Relaxed structures from a DFT study of an adlayer of BH on Ru(10-11)

They can include metastable forms and reference structures, such as a clean host or a free molecule. Learned potentials proposed many of the starting structures, and made any amorphous part.

A slab (B9H9Ru56), relaxed in rev-vdW-DF2 with the first 28 atoms held:
74
Lattice="9.7555 0 0 -4.8777 9.4871 0 0 0 22.5" pbc="T T F"
Ru 3.493 0 6
Ru 8.371 1.355 6
Ru 3.493 2.711 6
Ru -1.385 4.066 6
Ru 3.493 5.421 6
Ru -1.385 6.777 6
Ru 3.493 8.132 6
Ru 0.866 0 6.343
Ru 5.743 1.355 6.343
Ru 0.866 2.711 6.343
Ru 5.744 4.066 6.343
Ru 0.866 5.421 6.343
Ru 5.744 6.777 6.343
Ru 0.866 8.132 6.343
Ru 7.241 0 8.058
Ru 2.363 1.355 8.058
Ru 7.241 2.711 8.058
Ru 2.363 4.066 8.058
Ru -2.515 5.421 8.058
Ru 2.363 6.777 8.058
Ru -2.515 8.132 8.058
Ru 4.614 0 8.401
Ru -0.264 1.355 8.401
Ru 4.614 2.711 8.401
Ru -0.264 4.066 8.401
Ru 4.614 5.421 8.401
Ru -0.264 6.777 8.401
Ru 4.614 8.132 8.401
Ru 1.22 0.001 10.064
Ru 6.104 1.348 10.116
Ru 1.2 2.705 10.117
Ru 6.107 4.066 10.104
Ru 1.219 5.424 10.107
Ru 6.09 6.787 10.111
Ru 1.233 8.133 10.119
Ru 3.457 6.772 10.441
Ru 8.349 0.011 10.48
Ru 3.455 1.367 10.471
Ru 8.333 2.712 10.474
Ru 3.46 4.05 10.479
Ru -1.409 5.429 10.498
Ru -1.402 8.121 10.493
Ru 4.95 0.013 12.226
Ru 0.124 1.362 12.154
Ru 5.002 2.698 12.199
Ru 0.089 4.064 12.24
Ru 4.978 5.425 12.203
Ru 4.993 8.118 12.152
Ru 0.119 6.79 12.308
Ru 2.295 0.003 12.445
Ru 7.246 1.326 12.456
Ru 2.354 2.689 12.485
Ru 7.23 4.057 12.498
Ru 2.367 5.423 12.493
Ru -2.528 6.793 12.465
Ru 2.379 8.169 12.48
B 3.776 4.057 13.42
B 3.782 1.348 13.517
B -1.07 2.634 13.46
B 3.831 6.837 13.482
B -1.077 5.404 13.563
B -1.114 8.182 13.555
B 5.383 4.067 13.925
B 0.749 5.345 13.884
B 0.709 8.242 13.854
H 3.736 1.369 14.726
H -1.13 2.484 14.664
H 4.175 4.027 14.662
H -1.443 5.455 14.717
H 3.874 6.958 14.687
H -1.452 8.16 14.722
H 6.132 4.076 14.868
H 1.069 8.244 15.001
H 0.995 5.354 15.059

A slab (B9H9Ru56), relaxed in rev-vdW-DF2 with the first 28 atoms held:
74
Lattice="9.7555 0 0 -4.8777 9.4871 0 0 0 22.5" pbc="T T F"
Ru 3.493 0 6
Ru 8.371 1.355 6
Ru 3.493 2.711 6
Ru -1.385 4.066 6
Ru 3.493 5.421 6
Ru -1.385 6.777 6
Ru 3.493 8.132 6
Ru 0.866 0 6.343
Ru 5.743 1.355 6.343
Ru 0.866 2.711 6.343
Ru 5.744 4.066 6.343
Ru 0.866 5.421 6.343
Ru 5.744 6.777 6.343
Ru 0.866 8.132 6.343
Ru 7.241 0 8.058
Ru 2.363 1.355 8.058
Ru 7.241 2.711 8.058
Ru 2.363 4.066 8.058
Ru -2.515 5.421 8.058
Ru 2.363 6.777 8.058
Ru -2.515 8.132 8.058
Ru 4.614 0 8.401
Ru -0.264 1.355 8.401
Ru 4.614 2.711 8.401
Ru -0.264 4.066 8.401
Ru 4.614 5.421 8.401
Ru -0.264 6.777 8.401
Ru 4.614 8.132 8.401
Ru 6.104 1.353 10.11
Ru 1.21 2.712 10.085
Ru 6.103 4.064 10.11
Ru 1.215 5.426 10.095
Ru 6.104 6.776 10.087
Ru 1.224 8.135 10.096
Ru -3.66 9.486 10.083
Ru 8.344 0.011 10.47
Ru 3.455 1.36 10.461
Ru 8.342 2.71 10.493
Ru 3.459 4.071 10.494
Ru -1.42 5.415 10.475
Ru 3.461 6.773 10.454
Ru -1.403 8.13 10.491
Ru 4.968 0.006 12.223
Ru 0.117 1.354 12.188
Ru 4.981 2.703 12.195
Ru 0.098 4.072 12.207
Ru 4.983 5.419 12.194
Ru 0.096 6.78 12.223
Ru 4.966 8.121 12.198
Ru 2.32 0.002 12.454
Ru 7.251 1.344 12.492
Ru 2.324 2.703 12.482
Ru 7.237 4.066 12.515
Ru 2.343 5.421 12.487
Ru -2.541 6.796 12.464
Ru 2.35 8.13 12.476
B 3.76 4.058 13.413
B 3.795 1.356 13.509
B -1.052 2.7 13.487
B -1.054 5.439 13.506
B 3.819 6.766 13.516
B -1.09 8.142 13.524
B 3.83 9.475 13.496
B 5.372 4.064 13.912
B 0.711 8.142 13.855
H 8.729 0.034 14.704
H 3.743 1.358 14.718
H -1.046 2.681 14.697
H 4.163 4.067 14.655
H -1.1 5.434 14.713
H 3.827 6.749 14.725
H -1.504 8.132 14.669
H 6.141 4.073 14.84
H 1 8.152 15.021

A slab (B11H11Ru56), relaxed in rev-vdW-DF2 with the first 28 atoms held:
78
Lattice="9.7555 0 0 -4.8777 9.4871 0 0 0 22.5" pbc="T T F"
Ru 3.493 0 6
Ru 8.371 1.355 6
Ru 3.493 2.711 6
Ru -1.385 4.066 6
Ru 3.493 5.421 6
Ru -1.385 6.777 6
Ru 3.493 8.132 6
Ru 0.866 0 6.343
Ru 5.743 1.355 6.343
Ru 0.866 2.711 6.343
Ru 5.744 4.066 6.343
Ru 0.866 5.421 6.343
Ru 5.744 6.777 6.343
Ru 0.866 8.132 6.343
Ru 7.241 0 8.058
Ru 2.363 1.355 8.058
Ru 7.241 2.711 8.058
Ru 2.363 4.066 8.058
Ru -2.515 5.421 8.058
Ru 2.363 6.777 8.058
Ru -2.515 8.132 8.058
Ru 4.614 0 8.401
Ru -0.264 1.355 8.401
Ru 4.614 2.711 8.401
Ru -0.264 4.066 8.401
Ru 4.614 5.421 8.401
Ru -0.264 6.777 8.401
Ru 4.614 8.132 8.401
Ru 6.095 1.352 10.116
Ru 1.212 2.716 10.083
Ru 6.1 4.06 10.103
Ru 1.214 5.427 10.094
Ru 6.1 6.775 10.08
Ru 1.217 8.135 10.119
Ru -3.657 9.485 10.073
Ru 3.459 6.785 10.44
Ru 8.341 0 10.459
Ru 3.463 1.361 10.492
Ru 8.333 2.707 10.466
Ru 3.456 4.06 10.472
Ru -1.411 5.416 10.493
Ru -1.41 8.123 10.493
Ru 0.098 1.353 12.189
Ru 0.088 4.067 12.22
Ru 4.974 5.418 12.199
Ru 4.975 8.12 12.185
Ru 4.989 2.702 12.271
Ru 0.104 6.778 12.301
Ru 0.101 9.485 12.3
Ru 7.27 1.346 12.494
Ru 2.331 2.691 12.474
Ru 7.242 4.065 12.494
Ru 2.359 5.431 12.48
Ru -2.545 6.789 12.458
Ru 2.386 8.13 12.496
Ru -2.565 9.486 12.455
B 3.734 4.093 13.435
B -1.014 2.702 13.534
B 3.86 6.777 13.544
B 3.876 9.475 13.525
B 3.739 1.355 13.56
B -1.089 5.401 13.557
B -1.137 8.133 13.564
B 5.584 1.383 13.868
B 5.346 4.14 13.943
B 0.749 5.318 13.875
B 0.708 8.122 13.883
H 3.457 1.374 14.742
H -1.024 2.703 14.741
H 4.11 4.084 14.675
H -1.432 5.442 14.718
H 3.896 6.789 14.75
H -1.454 8.132 14.736
H 3.918 9.483 14.732
H 6.081 4.136 14.895
H 5.911 1.397 15.022
H 1.02 8.126 15.04
H 0.981 5.313 15.052

A slab (B11H11Ru56), relaxed in rev-vdW-DF2 with the first 28 atoms held:
78
Lattice="9.7555 0 0 -4.8777 9.4871 0 0 0 22.5" pbc="T T F"
Ru 3.493 0 6
Ru 8.371 1.355 6
Ru 3.493 2.711 6
Ru -1.385 4.066 6
Ru 3.493 5.421 6
Ru -1.385 6.777 6
Ru 3.493 8.132 6
Ru 0.866 0 6.343
Ru 5.743 1.355 6.343
Ru 0.866 2.711 6.343
Ru 5.744 4.066 6.343
Ru 0.866 5.421 6.343
Ru 5.744 6.777 6.343
Ru 0.866 8.132 6.343
Ru 7.241 0 8.058
Ru 2.363 1.355 8.058
Ru 7.241 2.711 8.058
Ru 2.363 4.066 8.058
Ru -2.515 5.421 8.058
Ru 2.363 6.777 8.058
Ru -2.515 8.132 8.058
Ru 4.614 0 8.401
Ru -0.264 1.355 8.401
Ru 4.614 2.711 8.401
Ru -0.264 4.066 8.401
Ru 4.614 5.421 8.401
Ru -0.264 6.777 8.401
Ru 4.614 8.132 8.401
Ru 1.223 0 10.102
Ru 6.086 1.354 10.091
Ru 1.212 2.715 10.104
Ru 6.092 4.068 10.087
Ru 1.214 5.424 10.098
Ru 6.102 6.78 10.097
Ru 1.203 8.128 10.099
Ru 3.459 6.776 10.449
Ru 8.331 0.011 10.472
Ru 3.454 1.362 10.486
Ru 8.33 2.713 10.479
Ru 3.456 4.048 10.463
Ru -1.41 5.429 10.495
Ru -1.412 8.132 10.499
Ru 4.971 0.004 12.231
Ru 0.109 1.361 12.194
Ru 4.992 2.715 12.189
Ru 0.099 4.053 12.223
Ru 4.975 5.415 12.197
Ru 0.103 6.766 12.315
Ru 4.996 8.134 12.256
Ru 2.368 0.027 12.499
Ru 7.218 1.389 12.477
Ru 2.379 2.715 12.491
Ru 7.219 4.045 12.464
Ru 2.359 5.391 12.475
Ru -2.513 6.758 12.485
Ru 2.358 8.144 12.492
B 8.621 0.036 13.434
B 3.743 6.744 13.444
B 3.842 1.379 13.52
B -1.063 2.706 13.525
B 3.833 4.057 13.527
B -1.082 5.344 13.563
B -1.074 8.165 13.568
B 0.484 0.062 13.933
B 0.751 5.324 13.882
B 5.36 6.723 13.936
B 0.759 8.217 13.89
H 9 0.062 14.671
H 3.811 1.411 14.727
H -1.098 2.688 14.734
H 3.871 4.007 14.733
H -1.448 5.329 14.718
H 4.127 6.734 14.679
H -1.413 8.148 14.729
H 1.219 0.044 14.886
H 6.095 6.743 14.888
H 0.995 5.322 15.057
H 0.979 8.221 15.07

A slab (B11H11Ru56), relaxed in rev-vdW-DF2 with the first 28 atoms held:
78
Lattice="9.7555 0 0 -4.8777 9.4871 0 0 0 22.5" pbc="T T F"
Ru 3.493 0 6
Ru 8.371 1.355 6
Ru 3.493 2.711 6
Ru -1.385 4.066 6
Ru 3.493 5.421 6
Ru -1.385 6.777 6
Ru 3.493 8.132 6
Ru 0.866 0 6.343
Ru 5.743 1.355 6.343
Ru 0.866 2.711 6.343
Ru 5.744 4.066 6.343
Ru 0.866 5.421 6.343
Ru 5.744 6.777 6.343
Ru 0.866 8.132 6.343
Ru 7.241 0 8.058
Ru 2.363 1.355 8.058
Ru 7.241 2.711 8.058
Ru 2.363 4.066 8.058
Ru -2.515 5.421 8.058
Ru 2.363 6.777 8.058
Ru -2.515 8.132 8.058
Ru 4.614 0 8.401
Ru -0.264 1.355 8.401
Ru 4.614 2.711 8.401
Ru -0.264 4.066 8.401
Ru 4.614 5.421 8.401
Ru -0.264 6.777 8.401
Ru 4.614 8.132 8.401
Ru 6.095 1.353 10.119
Ru 1.203 2.716 10.081
Ru 6.101 4.062 10.094
Ru 1.212 5.429 10.091
Ru 6.098 6.774 10.078
Ru 1.218 8.132 10.11
Ru -3.665 9.485 10.073
Ru 3.459 6.785 10.435
Ru 8.338 0.006 10.478
Ru 3.451 1.36 10.495
Ru 8.332 2.702 10.483
Ru 3.457 4.055 10.472
Ru -1.41 5.416 10.488
Ru -1.41 8.125 10.492
Ru 0.108 1.353 12.191
Ru 0.091 4.071 12.22
Ru 4.975 5.416 12.195
Ru 4.978 8.118 12.183
Ru 5.004 2.703 12.251
Ru 0.108 6.779 12.3
Ru 0.113 9.481 12.272
Ru 7.283 1.346 12.521
Ru 2.332 2.702 12.491
Ru 7.247 4.073 12.493
Ru 2.362 5.43 12.476
Ru -2.542 6.788 12.454
Ru 2.393 8.122 12.492
Ru -2.563 9.477 12.473
B 3.708 1.355 13.445
B 3.737 4.086 13.437
B -1.018 2.714 13.523
B 3.863 6.77 13.544
B 3.871 9.463 13.517
B -1.084 5.407 13.561
B -1.138 8.135 13.561
B 5.336 1.37 13.948
B 5.357 4.124 13.929
B 0.755 5.323 13.875
B 0.71 8.14 13.871
H 8.791 0.012 14.724
H 4.085 1.366 14.685
H -1.034 2.686 14.73
H 4.121 4.079 14.673
H -1.426 5.446 14.722
H -1.421 8.15 14.743
H 3.905 6.786 14.75
H 6.088 1.378 14.888
H 6.098 4.111 14.877
H 1.032 8.153 15.027
H 0.986 5.321 15.052

A slab (B11H11Ru56), relaxed in rev-vdW-DF2 with the first 28 atoms held:
78
Lattice="9.7555 0 0 -4.8777 9.4871 0 0 0 22.5" pbc="T T F"
Ru 3.493 0 6
Ru 8.371 1.355 6
Ru 3.493 2.711 6
Ru -1.385 4.066 6
Ru 3.493 5.421 6
Ru -1.385 6.777 6
Ru 3.493 8.132 6
Ru 0.866 0 6.343
Ru 5.743 1.355 6.343
Ru 0.866 2.711 6.343
Ru 5.744 4.066 6.343
Ru 0.866 5.421 6.343
Ru 5.744 6.777 6.343
Ru 0.866 8.132 6.343
Ru 7.241 0 8.058
Ru 2.363 1.355 8.058
Ru 7.241 2.711 8.058
Ru 2.363 4.066 8.058
Ru -2.515 5.421 8.058
Ru 2.363 6.777 8.058
Ru -2.515 8.132 8.058
Ru 4.614 0 8.401
Ru -0.264 1.355 8.401
Ru 4.614 2.711 8.401
Ru -0.264 4.066 8.401
Ru 4.614 5.421 8.401
Ru -0.264 6.777 8.401
Ru 4.614 8.132 8.401
Ru 1.21 0.001 10.085
Ru 6.096 1.358 10.098
Ru 1.218 2.712 10.099
Ru 6.087 4.064 10.085
Ru 1.221 5.423 10.1
Ru 6.079 6.779 10.099
Ru 1.221 8.132 10.099
Ru 8.352 0.001 10.508
Ru 3.455 1.369 10.456
Ru 8.336 2.696 10.457
Ru 3.474 4.067 10.509
Ru -1.422 5.435 10.478
Ru 3.454 6.777 10.482
Ru -1.42 8.117 10.477
Ru 4.978 0.001 12.2
Ru 0.108 1.363 12.226
Ru 4.986 2.701 12.229
Ru 0.101 4.06 12.202
Ru 4.974 5.414 12.237
Ru 4.975 8.136 12.239
Ru 0.131 6.775 12.251
Ru 2.353 0.016 12.472
Ru 7.242 1.365 12.474
Ru 2.363 2.7 12.473
Ru 7.23 4.049 12.474
Ru 2.375 5.409 12.497
Ru -2.526 6.776 12.494
Ru 2.374 8.144 12.498
B -1.134 5.389 13.44
B -1.137 8.16 13.441
B 3.833 1.349 13.544
B -1.045 2.712 13.545
B 3.859 6.775 13.543
B 8.698 0.032 13.551
B 3.819 4.031 13.55
B 0.759 0.016 13.873
B 5.636 4.058 13.873
B 0.485 5.369 13.933
B 0.483 8.185 13.932
H 8.313 0.064 14.7
H 3.431 3.995 14.699
H -0.75 5.405 14.677
H 3.795 6.773 14.749
H -0.751 8.143 14.678
H 3.829 1.382 14.75
H -1.05 2.679 14.751
H 1.229 5.391 14.879
H 1.231 8.17 14.875
H 0.992 0.024 15.052
H 5.868 4.055 15.052

A slab (B14H14Ru56), relaxed in rev-vdW-DF2 with the first 28 atoms held:
84
Lattice="9.7555 0 0 -4.8777 9.4871 0 0 0 22.5" pbc="T T F"
Ru 3.493 0 6
Ru 8.371 1.355 6
Ru 3.493 2.711 6
Ru -1.385 4.066 6
Ru 3.493 5.421 6
Ru -1.385 6.777 6
Ru 3.493 8.132 6
Ru 0.866 0 6.343
Ru 5.743 1.355 6.343
Ru 0.866 2.711 6.343
Ru 5.744 4.066 6.343
Ru 0.866 5.421 6.343
Ru 5.744 6.777 6.343
Ru 0.866 8.132 6.343
Ru 7.241 0 8.058
Ru 2.363 1.355 8.058
Ru 7.241 2.711 8.058
Ru 2.363 4.066 8.058
Ru -2.515 5.421 8.058
Ru 2.363 6.777 8.058
Ru -2.515 8.132 8.058
Ru 4.614 0 8.401
Ru -0.264 1.355 8.401
Ru 4.614 2.711 8.401
Ru -0.264 4.066 8.401
Ru 4.614 5.421 8.401
Ru -0.264 6.777 8.401
Ru 4.614 8.132 8.401
Ru 6.083 1.349 10.096
Ru 1.205 2.707 10.102
Ru 6.083 4.068 10.102
Ru 1.205 5.425 10.096
Ru 6.089 6.78 10.096
Ru 1.208 8.131 10.101
Ru -3.666 9.482 10.096
Ru 8.339 0.001 10.458
Ru 3.459 1.363 10.484
Ru 8.324 2.721 10.486
Ru 3.446 4.054 10.485
Ru -1.42 5.414 10.483
Ru 3.462 6.775 10.458
Ru -1.416 8.132 10.459
Ru 0.107 1.342 12.289
Ru 4.988 2.704 12.285
Ru 0.11 4.064 12.285
Ru 4.984 5.427 12.29
Ru 0.099 6.776 12.314
Ru 4.977 8.128 12.306
Ru 0.099 9.48 12.315
Ru 7.251 1.337 12.473
Ru 2.372 2.694 12.489
Ru 7.249 4.08 12.488
Ru 2.373 5.436 12.472
Ru -2.499 6.783 12.46
Ru 2.375 8.13 12.457
Ru -2.499 9.477 12.46
B -1.157 2.694 13.469
B 3.721 4.075 13.469
B 3.768 1.345 13.605
B -1.11 5.422 13.604
B 3.762 6.782 13.619
B -1.104 8.127 13.63
B 3.761 9.472 13.619
B 0.738 0.006 13.88
B 5.63 1.367 13.888
B 0.752 5.405 13.888
B 5.617 6.767 13.88
B 0.751 8.129 13.893
B 0.463 2.71 13.986
B 5.341 4.061 13.987
H -0.819 2.713 14.706
H 4.058 4.054 14.706
H 8.451 0.003 14.813
H 3.533 1.395 14.791
H -1.345 5.367 14.79
H 3.575 6.76 14.813
H -1.327 8.126 14.817
H 1.069 0.01 15.032
H 1.157 2.709 14.965
H 6.034 4.064 14.965
H 5.947 6.762 15.033
H 1.061 8.128 15.05
H 5.906 1.375 15.055
H 1.029 5.396 15.054

A slab (B14H14Ru56), relaxed in rev-vdW-DF2 with the first 28 atoms held:
84
Lattice="9.7555 0 0 -4.8777 9.4871 0 0 0 22.5" pbc="T T F"
Ru 3.493 0 6
Ru 8.371 1.355 6
Ru 3.493 2.711 6
Ru -1.385 4.066 6
Ru 3.493 5.421 6
Ru -1.385 6.777 6
Ru 3.493 8.132 6
Ru 0.866 0 6.343
Ru 5.743 1.355 6.343
Ru 0.866 2.711 6.343
Ru 5.744 4.066 6.343
Ru 0.866 5.421 6.343
Ru 5.744 6.777 6.343
Ru 0.866 8.132 6.343
Ru 7.241 0 8.058
Ru 2.363 1.355 8.058
Ru 7.241 2.711 8.058
Ru 2.363 4.066 8.058
Ru -2.515 5.421 8.058
Ru 2.363 6.777 8.058
Ru -2.515 8.132 8.058
Ru 4.614 0 8.401
Ru -0.264 1.355 8.401
Ru 4.614 2.711 8.401
Ru -0.264 4.066 8.401
Ru 4.614 5.421 8.401
Ru -0.264 6.777 8.401
Ru 4.614 8.132 8.401
Ru 1.199 0.001 10.099
Ru 6.088 1.355 10.098
Ru 1.206 2.711 10.095
Ru 6.082 4.064 10.094
Ru 1.211 5.42 10.099
Ru 6.076 6.775 10.099
Ru 1.212 8.132 10.094
Ru 3.454 1.358 10.458
Ru 8.338 2.696 10.481
Ru 3.46 4.08 10.479
Ru -1.424 5.417 10.46
Ru 3.458 6.779 10.505
Ru -1.422 8.131 10.462
Ru 3.458 9.485 10.505
Ru 0.106 1.358 12.307
Ru 4.986 2.704 12.29
Ru 0.109 4.066 12.289
Ru 4.984 5.413 12.306
Ru 0.121 6.774 12.272
Ru 4.983 8.129 12.313
Ru 0.12 9.482 12.272
Ru 2.369 0.002 12.476
Ru 7.261 1.355 12.478
Ru 2.376 2.72 12.463
Ru 7.254 4.053 12.464
Ru 2.384 5.42 12.477
Ru -2.509 6.772 12.476
Ru 2.385 8.131 12.48
B 3.717 1.346 13.482
B -1.161 5.423 13.481
B -1.165 8.128 13.48
B 8.661 0.002 13.598
B -1.108 2.713 13.605
B 3.77 4.055 13.606
B 3.783 6.766 13.598
B 0.775 0.005 13.902
B 0.761 2.732 13.885
B 5.638 4.041 13.886
B 5.652 6.768 13.902
B 5.344 1.341 13.978
B 0.467 5.432 13.978
B 0.473 8.13 13.964
H 4.076 1.338 14.714
H -0.801 5.428 14.713
H -0.801 8.127 14.708
H 8.379 0 14.774
H -1.33 2.695 14.794
H 3.547 4.069 14.794
H 3.501 6.764 14.774
H 6.058 1.331 14.943
H 1.181 5.445 14.942
H 1.184 8.132 14.932
H 0.999 0.011 15.079
H 1.038 2.747 15.052
H 5.916 4.026 15.052
H 5.876 6.761 15.079

A slab (B14H14Ru56), relaxed in rev-vdW-DF2 with the first 28 atoms held:
84
Lattice="9.7555 0 0 -4.8777 9.4871 0 0 0 22.5" pbc="T T F"
Ru 3.493 0 6
Ru 8.371 1.355 6
Ru 3.493 2.711 6
Ru -1.385 4.066 6
Ru 3.493 5.421 6
Ru -1.385 6.777 6
Ru 3.493 8.132 6
Ru 0.866 0 6.343
Ru 5.743 1.355 6.343
Ru 0.866 2.711 6.343
Ru 5.744 4.066 6.343
Ru 0.866 5.421 6.343
Ru 5.744 6.777 6.343
Ru 0.866 8.132 6.343
Ru 7.241 0 8.058
Ru 2.363 1.355 8.058
Ru 7.241 2.711 8.058
Ru 2.363 4.066 8.058
Ru -2.515 5.421 8.058
Ru 2.363 6.777 8.058
Ru -2.515 8.132 8.058
Ru 4.614 0 8.401
Ru -0.264 1.355 8.401
Ru 4.614 2.711 8.401
Ru -0.264 4.066 8.401
Ru 4.614 5.421 8.401
Ru -0.264 6.777 8.401
Ru 4.614 8.132 8.401
Ru 6.081 1.351 10.102
Ru 1.211 2.709 10.107
Ru 6.082 4.067 10.102
Ru 1.211 5.422 10.098
Ru 6.087 6.777 10.102
Ru 1.209 8.129 10.102
Ru -3.666 9.483 10.099
Ru 3.456 1.364 10.489
Ru 8.326 2.71 10.464
Ru 3.456 4.058 10.488
Ru -1.419 5.423 10.461
Ru 3.458 6.774 10.461
Ru -1.42 8.134 10.46
Ru 3.459 9.485 10.462
Ru 0.103 1.348 12.286
Ru 4.978 2.707 12.303
Ru 0.103 4.065 12.287
Ru 4.972 5.423 12.312
Ru 0.095 6.772 12.307
Ru 4.973 8.128 12.308
Ru 0.095 9.478 12.312
Ru 7.243 1.34 12.471
Ru 2.374 2.709 12.484
Ru 7.243 4.078 12.471
Ru 2.375 5.425 12.463
Ru -2.506 6.779 12.461
Ru 2.371 8.126 12.461
Ru -2.503 9.48 12.463
B -1.169 2.706 13.473
B 3.77 1.345 13.605
B 3.77 4.066 13.605
B -1.122 5.421 13.615
B 3.767 6.779 13.624
B -1.111 8.12 13.624
B 3.755 9.478 13.614
B 0.728 0.013 13.88
B 5.628 1.349 13.895
B 5.628 4.067 13.895
B 0.728 5.404 13.88
B 5.617 6.781 13.891
B 0.739 8.123 13.89
B 0.445 2.708 13.99
H -0.808 2.705 14.712
H 8.445 0.007 14.809
H 3.516 1.376 14.786
H 3.516 4.032 14.786
H -1.31 5.401 14.809
H 3.549 6.773 14.812
H -1.33 8.123 14.812
H 1.17 2.708 14.945
H 1.065 0.022 15.03
H 1.066 5.394 15.03
H 5.936 6.786 15.045
H 1.058 8.116 15.045
H 5.898 1.349 15.062
H 5.898 4.065 15.062

A slab (B14H14Ru56), relaxed in rev-vdW-DF2 with the first 28 atoms held:
84
Lattice="9.7555 0 0 -4.8777 9.4871 0 0 0 22.5" pbc="T T F"
Ru 3.493 0 6
Ru 8.371 1.355 6
Ru 3.493 2.711 6
Ru -1.385 4.066 6
Ru 3.493 5.421 6
Ru -1.385 6.777 6
Ru 3.493 8.132 6
Ru 0.866 0 6.343
Ru 5.743 1.355 6.343
Ru 0.866 2.711 6.343
Ru 5.744 4.066 6.343
Ru 0.866 5.421 6.343
Ru 5.744 6.777 6.343
Ru 0.866 8.132 6.343
Ru 7.241 0 8.058
Ru 2.363 1.355 8.058
Ru 7.241 2.711 8.058
Ru 2.363 4.066 8.058
Ru -2.515 5.421 8.058
Ru 2.363 6.777 8.058
Ru -2.515 8.132 8.058
Ru 4.614 0 8.401
Ru -0.264 1.355 8.401
Ru 4.614 2.711 8.401
Ru -0.264 4.066 8.401
Ru 4.614 5.421 8.401
Ru -0.264 6.777 8.401
Ru 4.614 8.132 8.401
Ru 6.088 1.354 10.104
Ru 1.21 2.709 10.104
Ru 6.088 4.064 10.104
Ru 1.21 5.42 10.104
Ru 6.088 6.775 10.104
Ru 1.21 8.13 10.104
Ru -3.668 9.486 10.104
Ru 8.334 0 10.465
Ru 3.456 1.355 10.465
Ru 8.334 2.711 10.465
Ru 3.457 4.066 10.465
Ru -1.421 5.421 10.465
Ru 3.456 6.777 10.465
Ru -1.421 8.132 10.465
Ru 0.09 1.351 12.308
Ru 4.967 2.706 12.308
Ru 0.089 4.061 12.308
Ru 4.967 5.417 12.308
Ru 0.088 6.772 12.308
Ru 4.967 8.128 12.308
Ru 0.09 9.483 12.307
Ru 7.244 1.353 12.465
Ru 2.366 2.709 12.465
Ru 7.244 4.064 12.465
Ru 2.365 5.42 12.465
Ru -2.513 6.775 12.465
Ru 2.365 8.13 12.465
Ru -2.512 9.485 12.465
B 3.758 1.349 13.618
B -1.12 2.705 13.618
B 3.757 4.06 13.618
B -1.121 5.415 13.618
B 3.757 6.771 13.618
B -1.12 8.126 13.618
B 3.757 9.482 13.618
B 5.603 1.352 13.889
B 0.725 2.708 13.889
B 5.603 4.063 13.889
B 0.724 5.418 13.889
B 5.602 6.774 13.889
B 0.724 8.129 13.889
B -4.153 9.484 13.889
H 3.542 1.348 14.807
H -1.335 2.704 14.807
H 3.541 4.06 14.807
H -1.336 5.414 14.807
H 3.542 6.77 14.807
H -1.336 8.126 14.807
H 3.541 9.48 14.807
H 5.931 1.352 15.041
H 1.053 2.707 15.041
H 5.931 4.063 15.041
H 1.052 5.418 15.041
H 5.929 6.773 15.042
H 1.052 8.128 15.041
H -3.825 9.483 15.041

A slab (B16H16Ru56), relaxed in rev-vdW-DF2 with the first 28 atoms held:
88
Lattice="9.7555 0 0 -4.8777 9.4871 0 0 0 22.5" pbc="T T F"
Ru 3.493 0 6
Ru 8.371 1.355 6
Ru 3.493 2.711 6
Ru -1.385 4.066 6
Ru 3.493 5.421 6
Ru -1.385 6.777 6
Ru 3.493 8.132 6
Ru 0.866 0 6.343
Ru 5.743 1.355 6.343
Ru 0.866 2.711 6.343
Ru 5.744 4.066 6.343
Ru 0.866 5.421 6.343
Ru 5.744 6.777 6.343
Ru 0.866 8.132 6.343
Ru 7.241 0 8.058
Ru 2.363 1.355 8.058
Ru 7.241 2.711 8.058
Ru 2.363 4.066 8.058
Ru -2.515 5.421 8.058
Ru 2.363 6.777 8.058
Ru -2.515 8.132 8.058
Ru 4.614 0 8.401
Ru -0.264 1.355 8.401
Ru 4.614 2.711 8.401
Ru -0.264 4.066 8.401
Ru 4.614 5.421 8.401
Ru -0.264 6.777 8.401
Ru 4.614 8.132 8.401
Ru 6.095 1.359 10.11
Ru 1.214 2.707 10.108
Ru 6.091 4.066 10.102
Ru 1.209 5.421 10.116
Ru 6.091 6.776 10.085
Ru 1.207 8.132 10.114
Ru -3.664 9.484 10.103
Ru 3.462 6.777 10.432
Ru 3.479 1.319 10.473
Ru -1.398 2.749 10.473
Ru 3.457 4.063 10.456
Ru -1.411 5.404 10.485
Ru -1.412 8.147 10.487
Ru 3.458 9.484 10.456
Ru 0.095 1.343 12.256
Ru 4.975 2.721 12.258
Ru 4.979 5.432 12.258
Ru 0.072 6.776 12.29
Ru 4.979 8.119 12.258
Ru 4.999 0.013 12.428
Ru 0.121 4.05 12.428
Ru -2.501 6.775 12.438
Ru 7.266 1.408 12.49
Ru 2.389 2.656 12.488
Ru 7.26 4.075 12.461
Ru 2.378 5.455 12.497
Ru 2.379 8.098 12.497
Ru -2.496 9.477 12.459
B 3.688 4.068 13.507
B 3.689 9.483 13.508
B 3.731 1.347 13.634
B -1.146 2.715 13.635
B -1.154 5.425 13.611
B 3.751 6.775 13.632
B -1.155 8.124 13.61
B 5.613 6.778 13.846
B 5.35 4.116 13.94
B -4.405 9.437 13.94
B 5.666 1.608 13.953
B 0.79 2.458 13.951
B 0.75 5.579 13.959
B 0.75 7.976 13.958
B 6.783 0.027 14.093
B 1.905 4.036 14.091
H 4.196 4.071 14.716
H 4.197 9.478 14.716
H 3.535 1.317 14.825
H -1.34 2.744 14.826
H -1.433 5.407 14.785
H 3.64 6.773 14.837
H -1.432 8.145 14.785
H 6.122 4.183 14.857
H -3.631 9.372 14.855
H 5.983 6.78 14.987
H 5.692 1.92 15.109
H 0.816 2.143 15.107
H 0.751 5.766 15.137
H 0.752 7.785 15.136
H 6.874 0.056 15.29
H 1.995 4.008 15.288
